Relaxed structures from a DFT study of the aqueous cleavage of the Si-N bond of Si(OH)F2-NHSiH3 (a cluster model of silicon nitride) by H3PO4; 3 further explicit waters

They can include metastable forms and fragments. Learned potentials proposed many of the starting structures.

The reactants' complex (2 F, 14 H, 1 N, 8 O, 1 P and 2 Si atoms, singlet), relaxed in B3LYP-D4 in a continuum of water:
28
pbc="F F F"
O -0.744 1.61 -1.317
Si -0.418 0.253 -2.129
F -0.61 0.449 -3.707
F -1.624 -0.742 -1.737
N 1.103 -0.396 -1.838
Si 2.242 -1.231 -2.859
O 0.902 2.152 2.033
P -0.056 1.021 2.015
O -0.495 0.591 3.449
O 0.587 -0.211 1.268
O -1.428 1.326 1.283
O -1.105 -2.186 0.873
O -2.032 -1.474 3.407
O 1.104 3.222 -0.505
H 0.007 2.265 -1.099
H 1.371 -0.336 -0.849
H 1.672 -1.278 -4.224
H 2.476 -2.61 -2.364
H 3.542 -0.518 -2.879
H -1.328 1.472 0.305
H -1.132 -0.214 3.483
H -0.017 -1.007 1.132
H -1.575 -1.973 0.049
H -0.74 -3.076 0.742
H -1.855 -1.817 2.501
H -2.972 -1.237 3.415
H 1.146 2.905 0.431
H 1.98 3.037 -0.879

The products' complex (2 F, 14 H, 1 N, 8 O, 1 P and 2 Si atoms, singlet), relaxed in B3LYP-D4 in a continuum of water:
28
pbc="F F F"
O -2.253 -0.16 0.202
Si -1.509 1.071 0.891
F -2.033 1.221 2.39
F -1.93 2.451 0.201
N 0.763 -2.823 0.772
Si -0.126 -2.961 2.359
O 0.1 0.985 0.962
P 1.4 0.623 0.052
O 2.158 -0.451 0.764
O 2.24 1.956 0.095
O 0.895 0.319 -1.336
O -0.828 -1.732 -1.338
O -0.288 2.299 -2.768
O 1.057 3.957 -1.081
H -1.783 -0.8 -0.416
H 1.326 -3.654 0.547
H 0.908 -3.219 3.378
H -1.076 -4.079 2.212
H -0.798 -1.665 2.545
H 0.121 -2.657 -0.036
H 1.409 -1.983 0.772
H 1.793 2.757 -0.346
H -0.142 -1.043 -1.542
H -1.174 -2.054 -2.184
H 0.089 1.521 -2.283
H -1.244 2.251 -2.621
H 0.475 3.469 -1.721
H 0.45 4.404 -0.471

An intermediate (2 F, 14 H, 1 N, 8 O, 1 P and 2 Si atoms, singlet), relaxed in B3LYP-D4 in a continuum of water:
28
pbc="F F F"
O 0.952 -1.266 1.602
Si 0.846 -1.54 -0.049
F -0.584 -2.214 -0.538
F 1.531 -3.085 0.096
N 1.99 -1.029 -1.217
Si 2.114 0.484 -2.048
O 0.059 0.119 -0.201
P -1.263 0.865 -0.197
O -1.984 0.85 -1.559
O -2.24 0.253 0.857
O -1.023 2.367 0.103
O -0.305 2.743 2.522
O -0.868 0.086 3.048
O -1.8 -1.291 -2.894
H 1.378 -1.992 2.083
H 2.704 -1.717 -1.452
H 3.295 0.37 -2.944
H 2.34 1.64 -1.144
H 0.932 0.792 -2.891
H -0.703 2.574 1.067
H -1.911 -0.012 -2.136
H -1.832 0.149 1.785
H 0.643 2.931 2.608
H -1.166 -0.374 3.847
H -0.43 1.837 2.891
H -0.145 -0.465 2.645
H -1.18 -1.201 -3.636
H -1.35 -1.873 -2.252

An intermediate (2 F, 14 H, 1 N, 8 O, 1 P and 2 Si atoms, singlet), relaxed in B3LYP-D4 in a continuum of water:
28
pbc="F F F"
O 1.688 -1.862 -1.088
Si 0.145 -1.317 -0.894
F -1.097 -1.902 -1.772
F -0.193 -2.42 0.348
N 0.488 -0.072 -2.339
Si 1.57 1.339 -1.992
O -2.024 -0.135 1.798
P -1.26 0.849 0.839
O -2.21 1.547 -0.055
O -0.176 0.004 0.084
O -0.429 1.856 1.701
O -0.282 -1.701 2.997
O -2.084 1.153 -2.768
O 1.162 0.641 3.335
H 1.958 -2.575 -0.489
H 0.838 -0.601 -3.146
H 2.211 1.718 -3.269
H 0.707 2.424 -1.491
H 2.578 0.938 -0.995
H -1.438 -0.734 2.357
H -0.434 0.315 -2.639
H 0.238 1.427 2.347
H -0.088 -2.205 2.181
H -0.524 -2.353 3.674
H -2.181 1.354 -1.807
H -2.015 2.017 -3.2
H 0.786 -0.269 3.295
H 2.066 0.562 2.992

A reactant or product on its own (2 F, 3 H, 5 O, 1 P and 1 Si atoms, singlet), relaxed in B3LYP-D4 in a continuum of water:
12
pbc="F F F"
O 0.737 1.989 -1.326
P 0.675 1.205 -0.089
O -0.573 1.449 0.847
O 1.984 1.407 0.76
O 0.562 -0.354 -0.313
Si -0.432 -1.635 -0.244
O -1.889 -1.405 -0.86
F -0.637 -2.057 1.27
F 0.361 -2.817 -0.947
H -0.772 2.38 1.057
H 2.022 0.948 1.619
H -2.038 -1.111 -1.773
